Relaxed structures from a DFT study of BuNH2 adsorbed on bare TiN(100)

They can include metastable forms and reference structures, such as a clean host or a free molecule. Learned potentials proposed many of the starting structures, and made any amorphous part.

A slab (C4H11N53Ti52), relaxed in r2SCAN+rVV10 with the first 52 atoms held:
120
Lattice="10.77 0 0 0 10.77 0 0 0 27" pbc="T T F"
N 0 0 5
Ti 2.071 0.414 5
N 4.142 0.828 5
Ti 6.213 1.243 5
N 8.285 1.657 5
Ti 10.356 2.071 5
N 1.657 2.485 5
Ti 3.728 2.9 5
N 5.799 3.314 5
Ti 7.87 3.728 5
N 9.941 4.142 5
Ti 1.243 4.557 5
N 3.314 4.971 5
Ti 5.385 5.385 5
N 7.456 5.799 5
Ti 9.527 6.213 5
N 0.828 6.628 5
Ti 2.9 7.042 5
N 4.971 7.456 5
Ti 7.042 7.87 5
N 9.113 8.285 5
Ti 0.414 8.699 5
N 2.485 9.113 5
Ti 4.557 9.527 5
N 6.628 9.941 5
Ti 8.699 10.356 5
Ti 0 0 7.112
N 2.071 0.414 7.112
Ti 4.142 0.828 7.112
N 6.213 1.243 7.112
Ti 8.285 1.657 7.112
N 10.356 2.071 7.112
Ti 1.657 2.485 7.112
N 3.728 2.9 7.112
Ti 5.799 3.314 7.112
N 7.87 3.728 7.112
Ti 9.941 4.142 7.112
N 1.243 4.557 7.112
Ti 3.314 4.971 7.112
N 5.385 5.385 7.112
Ti 7.456 5.799 7.112
N 9.527 6.213 7.112
Ti 0.828 6.628 7.112
N 2.9 7.042 7.112
Ti 4.971 7.456 7.112
N 7.042 7.87 7.112
Ti 9.113 8.285 7.112
N 0.414 8.699 7.112
Ti 2.485 9.113 7.112
N 4.557 9.527 7.112
Ti 6.628 9.941 7.112
N 8.699 10.356 7.112
N 0.001 0 9.234
Ti 2.073 0.397 9.232
N 4.142 0.827 9.239
Ti 6.215 1.243 9.22
N 8.285 1.656 9.238
Ti 10.356 2.071 9.221
N 1.658 2.482 9.239
Ti 3.728 2.897 9.217
N 5.799 3.314 9.238
Ti 7.871 3.728 9.22
N 9.943 4.143 9.238
Ti 1.242 4.558 9.217
N 3.313 4.974 9.241
Ti 5.384 5.384 9.22
N 7.456 5.8 9.237
Ti 9.527 6.215 9.221
N 0.829 6.629 9.238
Ti 2.896 7.06 9.232
N 4.969 7.457 9.239
Ti 7.04 7.87 9.219
N 9.116 8.285 9.235
Ti 0.431 8.703 9.231
N 2.485 9.113 9.24
Ti 4.539 9.524 9.231
N 6.624 9.941 9.241
Ti 8.703 10.355 9.221
Ti 10.765 0.003 11.226
Ti 4.148 0.837 11.226
Ti 8.283 1.657 11.229
Ti 1.657 2.488 11.227
Ti 5.799 3.317 11.228
Ti 9.942 4.14 11.229
Ti 3.314 4.966 11.229
Ti 7.458 5.8 11.228
Ti 0.825 6.62 11.224
Ti 4.976 7.45 11.224
Ti 9.109 8.283 11.226
Ti 6.634 9.942 11.227
Ti 2.469 9.123 11.325
N 2.068 0.427 11.383
N 6.215 1.244 11.384
N 10.354 2.074 11.385
N 3.729 2.901 11.387
N 7.87 3.728 11.385
N 1.241 4.555 11.385
N 5.386 5.384 11.384
N 9.526 6.212 11.386
N 2.901 7.031 11.389
N 7.041 7.869 11.384
N 0.403 8.694 11.368
N 4.571 9.532 11.382
N 8.697 10.357 11.384
N 2.657 9.068 13.622
H 0.114 10.284 13.616
H 3.666 9.19 13.659
H 8.828 8.931 13.802
H 2.48 8.103 13.885
H 0.333 7.839 13.96
H 2.321 0.233 14.303
C 0.502 9.892 14.565
C 2.017 9.99 14.581
H 8.813 7.435 14.75
C 9.201 8.455 14.717
C 10.722 8.485 14.759
H 0.107 10.556 15.342
H 8.768 9.013 15.551
H 2.382 9.799 15.598
H 0.314 8.071 15.708

A slab (C4H11N53Ti52), relaxed in r2SCAN+rVV10 with the first 52 atoms held:
120
Lattice="10.77 0 0 0 10.77 0 0 0 27" pbc="T T F"
N 0 0 5
Ti 2.071 0.414 5
N 4.142 0.828 5
Ti 6.213 1.243 5
N 8.285 1.657 5
Ti 10.356 2.071 5
N 1.657 2.485 5
Ti 3.728 2.9 5
N 5.799 3.314 5
Ti 7.87 3.728 5
N 9.941 4.142 5
Ti 1.243 4.557 5
N 3.314 4.971 5
Ti 5.385 5.385 5
N 7.456 5.799 5
Ti 9.527 6.213 5
N 0.828 6.628 5
Ti 2.9 7.042 5
N 4.971 7.456 5
Ti 7.042 7.87 5
N 9.113 8.285 5
Ti 0.414 8.699 5
N 2.485 9.113 5
Ti 4.557 9.527 5
N 6.628 9.941 5
Ti 8.699 10.356 5
Ti 0 0 7.112
N 2.071 0.414 7.112
Ti 4.142 0.828 7.112
N 6.213 1.243 7.112
Ti 8.285 1.657 7.112
N 10.356 2.071 7.112
Ti 1.657 2.485 7.112
N 3.728 2.9 7.112
Ti 5.799 3.314 7.112
N 7.87 3.728 7.112
Ti 9.941 4.142 7.112
N 1.243 4.557 7.112
Ti 3.314 4.971 7.112
N 5.385 5.385 7.112
Ti 7.456 5.799 7.112
N 9.527 6.213 7.112
Ti 0.828 6.628 7.112
N 2.9 7.042 7.112
Ti 4.971 7.456 7.112
N 7.042 7.87 7.112
Ti 9.113 8.285 7.112
N 0.414 8.699 7.112
Ti 2.485 9.113 7.112
N 4.557 9.527 7.112
Ti 6.628 9.941 7.112
N 8.699 10.356 7.112
N 0 0.001 9.238
Ti 2.069 0.432 9.232
N 4.141 0.829 9.239
Ti 6.21 1.243 9.217
N 8.287 1.657 9.237
Ti 10.373 2.075 9.23
N 1.657 2.485 9.241
Ti 3.709 2.897 9.232
N 5.796 3.313 9.242
Ti 7.874 3.729 9.22
N 9.942 4.142 9.231
Ti 1.244 4.539 9.231
N 3.314 4.969 9.24
Ti 5.388 5.384 9.22
N 7.457 5.798 9.237
Ti 9.527 6.213 9.223
N 0.83 6.624 9.239
Ti 2.901 7.039 9.217
N 4.971 7.456 9.238
Ti 7.043 7.87 9.221
N 9.114 8.284 9.238
Ti 0.414 8.7 9.217
N 2.485 9.116 9.241
Ti 4.557 9.527 9.221
N 6.628 9.942 9.238
Ti 8.698 10.355 9.22
Ti 4.15 0.825 11.226
Ti 8.28 1.656 11.223
Ti 5.802 3.313 11.23
Ti 9.936 4.144 11.223
Ti 3.32 4.978 11.226
Ti 7.454 5.797 11.229
Ti 0.83 6.631 11.225
Ti 4.971 7.458 11.229
Ti 9.114 8.283 11.229
Ti 2.486 9.108 11.228
Ti 6.631 9.941 11.229
Ti 10.767 10.762 11.224
Ti 1.647 2.493 11.326
N 2.073 0.401 11.387
N 6.214 1.241 11.385
N 10.342 2.069 11.367
N 3.738 2.903 11.392
N 7.869 3.728 11.383
N 1.244 4.57 11.374
N 5.387 5.386 11.385
N 9.527 6.215 11.384
N 2.902 7.043 11.385
N 7.043 7.87 11.385
N 0.414 8.698 11.384
N 4.559 9.526 11.384
N 8.698 10.354 11.386
H 10.593 4.16 13.527
N 1.683 2.406 13.637
H 2.236 1.562 13.763
H 10.563 1.582 13.9
H 2.251 3.176 13.981
H 8.445 5.41 13.984
H 8.52 2.89 14.099
C 0.432 2.306 14.415
C 10.486 3.643 14.492
C 9.013 3.514 14.855
C 8.312 4.863 14.924
H 7.241 4.751 15.101
H 0.225 4.3 15.209
H 0.62 1.928 15.427
H 8.724 5.486 15.722
H 8.912 2.986 15.809

A slab (C4H11N53Ti52), relaxed in r2SCAN+rVV10 with the first 52 atoms held:
120
Lattice="10.77 0 0 0 10.77 0 0 0 27" pbc="T T F"
N 0 0 5
Ti 2.071 0.414 5
N 4.142 0.828 5
Ti 6.213 1.243 5
N 8.285 1.657 5
Ti 10.356 2.071 5
N 1.657 2.485 5
Ti 3.728 2.9 5
N 5.799 3.314 5
Ti 7.87 3.728 5
N 9.941 4.142 5
Ti 1.243 4.557 5
N 3.314 4.971 5
Ti 5.385 5.385 5
N 7.456 5.799 5
Ti 9.527 6.213 5
N 0.828 6.628 5
Ti 2.9 7.042 5
N 4.971 7.456 5
Ti 7.042 7.87 5
N 9.113 8.285 5
Ti 0.414 8.699 5
N 2.485 9.113 5
Ti 4.557 9.527 5
N 6.628 9.941 5
Ti 8.699 10.356 5
Ti 0 0 7.112
N 2.071 0.414 7.112
Ti 4.142 0.828 7.112
N 6.213 1.243 7.112
Ti 8.285 1.657 7.112
N 10.356 2.071 7.112
Ti 1.657 2.485 7.112
N 3.728 2.9 7.112
Ti 5.799 3.314 7.112
N 7.87 3.728 7.112
Ti 9.941 4.142 7.112
N 1.243 4.557 7.112
Ti 3.314 4.971 7.112
N 5.385 5.385 7.112
Ti 7.456 5.799 7.112
N 9.527 6.213 7.112
Ti 0.828 6.628 7.112
N 2.9 7.042 7.112
Ti 4.971 7.456 7.112
N 7.042 7.87 7.112
Ti 9.113 8.285 7.112
N 0.414 8.699 7.112
Ti 2.485 9.113 7.112
N 4.557 9.527 7.112
Ti 6.628 9.941 7.112
N 8.699 10.356 7.112
N 0 0.001 9.236
Ti 2.07 0.418 9.225
N 4.142 0.829 9.236
Ti 6.209 1.26 9.23
N 8.284 1.657 9.239
Ti 10.357 2.072 9.221
N 1.66 2.487 9.235
Ti 3.742 2.901 9.232
N 5.798 3.314 9.24
Ti 7.853 3.724 9.232
N 9.938 4.141 9.241
Ti 1.246 4.553 9.223
N 3.315 4.971 9.237
Ti 5.388 5.367 9.231
N 7.456 5.797 9.237
Ti 9.529 6.213 9.22
N 0.829 6.626 9.238
Ti 2.9 7.043 9.219
N 4.972 7.453 9.241
Ti 7.042 7.868 9.217
N 9.113 8.284 9.237
Ti 0.415 8.7 9.219
N 2.486 9.114 9.238
Ti 4.556 9.53 9.218
N 6.627 9.945 9.24
Ti 8.698 10.356 9.22
Ti 4.142 0.822 11.225
Ti 8.291 1.653 11.226
Ti 1.654 2.487 11.235
Ti 9.945 4.143 11.229
Ti 3.31 4.978 11.223
Ti 7.462 5.807 11.222
Ti 0.826 6.628 11.228
Ti 4.972 7.461 11.228
Ti 9.113 8.287 11.227
Ti 2.487 9.11 11.228
Ti 6.628 9.938 11.227
Ti -0.001 10.768 11.225
Ti 5.79 3.304 11.323
N 2.07 0.409 11.381
N 6.218 1.23 11.384
N 10.354 2.069 11.383
N 3.717 2.898 11.368
N 7.88 3.731 11.389
N 1.242 4.56 11.388
N 5.382 5.397 11.385
N 9.528 6.216 11.383
N 2.899 7.044 11.384
N 7.044 7.871 11.385
N 0.414 8.698 11.384
N 4.556 9.525 11.386
N 8.701 10.354 11.383
N 5.858 3.388 13.623
H 4.037 1.477 13.748
H 1.514 1.616 13.654
H 6.376 4.253 13.74
H 6.469 2.641 13.943
H 3.889 4.009 13.901
H 1.737 3.354 13.973
C 1.596 2.375 14.442
C 4.632 3.417 14.443
C 4.106 2.017 14.701
H 0.635 2.401 14.96
H 4.836 1.473 15.312
C 2.74 2.011 15.383
H 4.81 3.912 15.406
H 2.554 1.016 15.796
H 2.759 2.698 16.237

A slab (C4H11N53Ti52), relaxed in r2SCAN+rVV10 with the first 52 atoms held:
120
Lattice="10.77 0 0 0 10.77 0 0 0 27" pbc="T T F"
N 0 0 5
Ti 2.071 0.414 5
N 4.142 0.828 5
Ti 6.213 1.243 5
N 8.285 1.657 5
Ti 10.356 2.071 5
N 1.657 2.485 5
Ti 3.728 2.9 5
N 5.799 3.314 5
Ti 7.87 3.728 5
N 9.941 4.142 5
Ti 1.243 4.557 5
N 3.314 4.971 5
Ti 5.385 5.385 5
N 7.456 5.799 5
Ti 9.527 6.213 5
N 0.828 6.628 5
Ti 2.9 7.042 5
N 4.971 7.456 5
Ti 7.042 7.87 5
N 9.113 8.285 5
Ti 0.414 8.699 5
N 2.485 9.113 5
Ti 4.557 9.527 5
N 6.628 9.941 5
Ti 8.699 10.356 5
Ti 0 0 7.112
N 2.071 0.414 7.112
Ti 4.142 0.828 7.112
N 6.213 1.243 7.112
Ti 8.285 1.657 7.112
N 10.356 2.071 7.112
Ti 1.657 2.485 7.112
N 3.728 2.9 7.112
Ti 5.799 3.314 7.112
N 7.87 3.728 7.112
Ti 9.941 4.142 7.112
N 1.243 4.557 7.112
Ti 3.314 4.971 7.112
N 5.385 5.385 7.112
Ti 7.456 5.799 7.112
N 9.527 6.213 7.112
Ti 0.828 6.628 7.112
N 2.9 7.042 7.112
Ti 4.971 7.456 7.112
N 7.042 7.87 7.112
Ti 9.113 8.285 7.112
N 0.414 8.699 7.112
Ti 2.485 9.113 7.112
N 4.557 9.527 7.112
Ti 6.628 9.941 7.112
N 8.699 10.356 7.112
N 0 -0.001 9.236
Ti 2.072 0.414 9.222
N 4.143 0.827 9.238
Ti 6.214 1.243 9.22
N 8.285 1.654 9.241
Ti 10.356 2.07 9.217
N 1.656 2.485 9.238
Ti 3.728 2.899 9.22
N 5.8 3.314 9.238
Ti 7.87 3.731 9.219
N 9.94 4.146 9.24
Ti 1.242 4.556 9.22
N 3.313 4.971 9.237
Ti 5.384 5.386 9.221
N 7.456 5.801 9.24
Ti 9.525 6.231 9.232
N 0.827 6.627 9.233
Ti 2.897 7.042 9.22
N 4.974 7.457 9.242
Ti 7.06 7.873 9.233
N 9.113 8.284 9.241
Ti 0.397 8.696 9.228
N 2.483 9.113 9.236
Ti 4.559 9.527 9.219
N 6.63 9.941 9.239
Ti 8.702 10.338 9.232
Ti 0.003 0.007 11.223
Ti 4.14 0.828 11.229
Ti 8.284 1.66 11.228
Ti 1.656 2.487 11.229
Ti 5.799 3.311 11.229
Ti 9.941 4.139 11.228
Ti 3.315 4.97 11.227
Ti 7.451 5.794 11.228
Ti 0.834 6.623 11.222
Ti 4.967 7.457 11.23
Ti 2.489 9.114 11.223
Ti 6.621 9.947 11.225
Ti 9.123 8.281 11.325
N 2.072 0.416 11.386
N 6.212 1.244 11.384
N 10.357 2.072 11.385
N 3.728 2.9 11.385
N 7.868 3.727 11.386
N 1.244 4.554 11.384
N 5.383 5.383 11.385
N 9.53 6.201 11.383
N 2.899 7.042 11.383
N 7.032 7.867 11.391
N 0.427 8.704 11.36
N 4.556 9.529 11.387
N 8.696 10.366 11.388
H 0.652 7.285 13.637
N 9.085 8.311 13.637
H 8.237 8.839 13.819
H 10.58 9.75 13.834
H 8.905 7.359 13.945
H 2.151 9.211 14.004
H 3.127 6.893 14.114
C 10.217 8.881 14.395
C 0.572 7.874 14.56
C 1.918 8.53 14.836
C 3.042 7.519 15.007
H 4.002 8.014 15.161
H 0.328 7.162 15.357
H 9.898 9.244 15.379
H 1.842 9.168 15.724
H 2.857 6.866 15.863

A slab (C4H11N53Ti52), relaxed in rev-vdW-DF2 with the first 52 atoms held:
120
Lattice="10.7851 0 0 0 10.7851 0 0 0 27.0378" pbc="T T F"
N 0 0 5.007
Ti 2.074 0.415 5.007
N 4.148 0.829 5.007
Ti 6.222 1.245 5.007
N 8.297 1.659 5.007
Ti 10.37 2.074 5.007
N 1.659 2.489 5.007
Ti 3.733 2.904 5.007
N 5.807 3.319 5.007
Ti 7.881 3.733 5.007
N 9.955 4.148 5.007
Ti 1.245 4.563 5.007
N 3.319 4.978 5.007
Ti 5.393 5.393 5.007
N 7.466 5.807 5.007
Ti 9.54 6.222 5.007
N 0.829 6.637 5.007
Ti 2.904 7.052 5.007
N 4.978 7.466 5.007
Ti 7.052 7.881 5.007
N 9.126 8.297 5.007
Ti 0.415 8.711 5.007
N 2.489 9.126 5.007
Ti 4.563 9.54 5.007
N 6.637 9.955 5.007
Ti 8.711 10.37 5.007
Ti 0 0 7.122
N 2.074 0.415 7.122
Ti 4.148 0.829 7.122
N 6.222 1.245 7.122
Ti 8.297 1.659 7.122
N 10.37 2.074 7.122
Ti 1.659 2.489 7.122
N 3.733 2.904 7.122
Ti 5.807 3.319 7.122
N 7.881 3.733 7.122
Ti 9.955 4.148 7.122
N 1.245 4.563 7.122
Ti 3.319 4.978 7.122
N 5.393 5.393 7.122
Ti 7.466 5.807 7.122
N 9.54 6.222 7.122
Ti 0.829 6.637 7.122
N 2.904 7.052 7.122
Ti 4.978 7.466 7.122
N 7.052 7.881 7.122
Ti 9.126 8.297 7.122
N 0.415 8.711 7.122
Ti 2.489 9.126 7.122
N 4.563 9.54 7.122
Ti 6.637 9.955 7.122
N 8.711 10.37 7.122
N 0.001 0 9.247
Ti 2.076 0.397 9.242
Ti 6.224 1.244 9.229
Ti 10.371 2.074 9.23
Ti 3.733 2.901 9.227
Ti 7.882 3.733 9.229
Ti 1.244 4.564 9.226
Ti 5.392 5.391 9.229
Ti 9.54 6.222 9.23
Ti 2.9 7.07 9.242
Ti 7.05 7.881 9.228
N 9.129 8.297 9.248
Ti 0.433 8.715 9.241
Ti 4.545 9.537 9.241
Ti 8.715 10.37 9.229
N 4.148 0.828 9.252
N 8.297 1.658 9.252
N 1.66 2.485 9.253
N 5.807 3.318 9.251
N 9.957 4.148 9.252
N 3.317 4.981 9.255
N 7.466 5.808 9.251
N 0.83 6.638 9.252
N 4.976 7.467 9.252
N 2.489 9.126 9.252
N 6.634 9.954 9.254
Ti 10.78 0.003 11.24
Ti 4.154 0.838 11.241
Ti 8.294 1.66 11.244
Ti 1.659 2.491 11.241
Ti 5.807 3.321 11.243
Ti 9.956 4.146 11.245
Ti 3.319 4.973 11.244
Ti 7.469 5.807 11.243
Ti 0.826 6.629 11.239
Ti 4.984 7.46 11.239
Ti 9.123 8.294 11.238
Ti 6.643 9.955 11.242
Ti 2.474 9.135 11.338
N 2.071 0.427 11.396
N 6.224 1.246 11.398
N 10.369 2.076 11.399
N 3.735 2.905 11.4
N 7.882 3.733 11.398
N 1.243 4.562 11.399
N 5.394 5.391 11.397
N 9.54 6.221 11.4
N 2.906 7.041 11.403
N 7.052 7.88 11.398
N 0.403 8.706 11.388
N 4.577 9.545 11.397
N 8.71 10.371 11.399
N 2.663 9.075 13.643
H 0.162 10.378 13.642
H 3.688 9.14 13.68
H 2.43 8.116 13.92
H 8.799 9.094 13.986
H 0.255 7.934 14.114
H 2.419 0.264 14.284
C 0.554 10.015 14.611
C 2.077 10.049 14.594
C 10.727 8.646 14.899
C 9.201 8.69 14.932
H 8.768 7.691 15.085
H 0.206 10.745 15.363
H 2.456 9.866 15.617
H 8.839 9.347 15.739
H 0.332 8.258 15.857

A slab (C4H11N53Ti52), relaxed in vdW-DF2 with the first 52 atoms held:
120
Lattice="11.0371 0 0 0 11.0371 0 0 0 27.6696" pbc="T T F"
N 0 0 5.124
Ti 2.122 0.424 5.124
N 4.245 0.849 5.124
Ti 6.367 1.274 5.124
N 8.491 1.698 5.124
Ti 10.613 2.122 5.124
N 1.698 2.547 5.124
Ti 3.821 2.972 5.124
N 5.943 3.396 5.124
Ti 8.065 3.821 5.124
N 10.188 4.245 5.124
Ti 1.274 4.67 5.124
N 3.396 5.094 5.124
Ti 5.519 5.519 5.124
N 7.641 5.943 5.124
Ti 9.763 6.367 5.124
N 0.849 6.792 5.124
Ti 2.972 7.217 5.124
N 5.094 7.641 5.124
Ti 7.217 8.065 5.124
N 9.339 8.491 5.124
Ti 0.424 8.915 5.124
N 2.547 9.339 5.124
Ti 4.67 9.763 5.124
N 6.792 10.188 5.124
Ti 8.915 10.613 5.124
Ti 0 0 7.288
N 2.122 0.424 7.288
Ti 4.245 0.849 7.288
N 6.367 1.274 7.288
Ti 8.491 1.698 7.288
N 10.613 2.122 7.288
Ti 1.698 2.547 7.288
N 3.821 2.972 7.288
Ti 5.943 3.396 7.288
N 8.065 3.821 7.288
Ti 10.188 4.245 7.288
N 1.274 4.67 7.288
Ti 3.396 5.094 7.288
N 5.519 5.519 7.288
Ti 7.641 5.943 7.288
N 9.763 6.367 7.288
Ti 0.849 6.792 7.288
N 2.972 7.217 7.288
Ti 5.094 7.641 7.288
N 7.217 8.065 7.288
Ti 9.339 8.491 7.288
N 0.424 8.915 7.288
Ti 2.547 9.339 7.288
N 4.67 9.763 7.288
Ti 6.792 10.188 7.288
N 8.915 10.613 7.288
Ti 6.37 1.273 9.447
Ti 10.613 2.123 9.447
Ti 3.82 2.968 9.443
Ti 8.066 3.82 9.447
Ti 1.274 4.672 9.443
Ti 5.518 5.517 9.447
Ti 9.763 6.367 9.447
Ti 7.213 8.065 9.445
Ti 8.919 10.612 9.446
N 0.001 0 9.474
Ti 2.126 0.401 9.464
N 4.245 0.848 9.48
N 8.49 1.697 9.479
N 1.699 2.543 9.481
N 5.942 3.396 9.478
N 10.189 4.245 9.479
N 3.395 5.097 9.483
N 7.641 5.944 9.477
N 0.849 6.793 9.478
Ti 2.967 7.241 9.464
N 5.092 7.641 9.479
N 9.342 8.49 9.475
Ti 0.449 8.919 9.463
N 2.547 9.339 9.479
Ti 4.646 9.76 9.464
N 6.788 10.187 9.482
Ti 11.026 0.007 11.508
Ti 4.255 0.86 11.511
Ti 8.485 1.698 11.514
Ti 1.7 2.548 11.512
Ti 5.943 3.401 11.514
Ti 10.189 4.24 11.515
Ti 3.395 5.089 11.515
Ti 7.646 5.943 11.513
Ti 0.844 6.78 11.509
Ti 5.103 7.632 11.51
Ti 9.337 8.488 11.504
Ti 6.798 10.186 11.513
N 0.412 8.909 11.645
Ti 2.529 9.35 11.623
N 2.118 0.437 11.656
N 6.369 1.276 11.653
N 10.611 2.124 11.654
N 3.822 2.973 11.655
N 8.066 3.82 11.653
N 1.272 4.668 11.654
N 5.521 5.517 11.652
N 9.762 6.365 11.655
N 2.974 7.203 11.658
N 7.218 8.063 11.653
N 4.686 9.768 11.653
N 8.913 10.612 11.655
N 2.733 9.273 13.993
H 3.747 9.385 14.044
H 0.158 10.438 14.051
H 2.55 8.304 14.254
H 9.076 9.024 14.435
H 0.345 7.994 14.552
H 2.393 0.181 14.7
C 0.565 10.103 15.013
C 2.097 10.206 14.986
C 0.011 8.698 15.322
C 9.509 8.671 15.377
H 9.136 7.661 15.557
H 0.198 10.813 15.763
H 2.492 10.011 15.991
H 9.131 9.322 16.171
H 0.422 8.345 16.277
